Tetragonal Cs2K3LiO2Te from first principles

This crystal was derived from K5LiO2Te (P4/mmm; itself a randomly generated crystal) by replacing 40% of the K by Cs in an ordered pattern.

r2SCAN: meta-GGA DFT (VASP), gave the structure
G0W0@PBE: many-body GW (VASP), at the r2SCAN geometry
PBEsol: plane-wave DFT (Quantum ESPRESSO), relaxed for itself

Computing times, on virtual CPUs of a shared AMD EPYC server
Method | k-points | One run
r2SCAN (VASP) | 5×5×3 | not given
PBEsol (Quantum ESPRESSO) | 5×5×3 | 3.6 min on 4 CPUs
mBJ (VASP) | 5×5×3 | not given
PBE0@PBE (GPAW) | 3×3×2 | not given
G0W0@PBE (VASP) | 2×2×1 | not given
One run is the wall time to compute the 9-atom cell from scratch, at fixed geometry with those k-points, plus any analysis of its bands, orbitals and charges, which differs between methods.

The G0W0@PBE gap is rough, as its k-mesh is coarse. Spin-orbit coupling is left out of the properties listed below, though the crystal holds Te.

The crystal is tetragonal (P-4m2). Its primitive cell in extended XYZ format, in Å:
9
Lattice="4.0301 0 4.0301 4.0301 0 -4.0301 0 9.0957 0" pbc="T T T"
Li 4.03 0 0
O 4.03 1.779 0
O 4.03 7.317 0
Cs 2.015 2.025 -2.015
Cs 2.015 7.071 2.015
K 2.015 2.288 2.015
K 4.03 4.548 0
K 2.015 6.808 -2.015
Te 0 4.548 0

At 0 K, the machine-learned potential MACE-MPA-0 finds no imaginary vibration in a supercell of 36 atoms. Its r2SCAN energy of mixing from K5LiO2Te and Cs5LiO2Te in the P4/mmm structure is +40 meV/atom.

Method | Band gap (eV) | Formation energy (eV/atom) | Volume per atom (Å³) | Harmonic-mean electron mass (m_e)
r2SCAN | 0.89 | −1.269 | 32.83 | 0.407
G0W0@PBE | 1.50 | n/a | n/a | n/a
PBEsol | 0.65 | −1.135 | 31.61 | 0.354

In r2SCAN the gap is direct; the valence edge is mainly O p; the conduction edge is mainly K s, Cs s and Te s. mBJ in the program VASP disagrees on the band gap, giving 2.99 eV. The hybrid PBE0@PBE in the program GPAW disagrees on the band gap, giving 2.68 eV.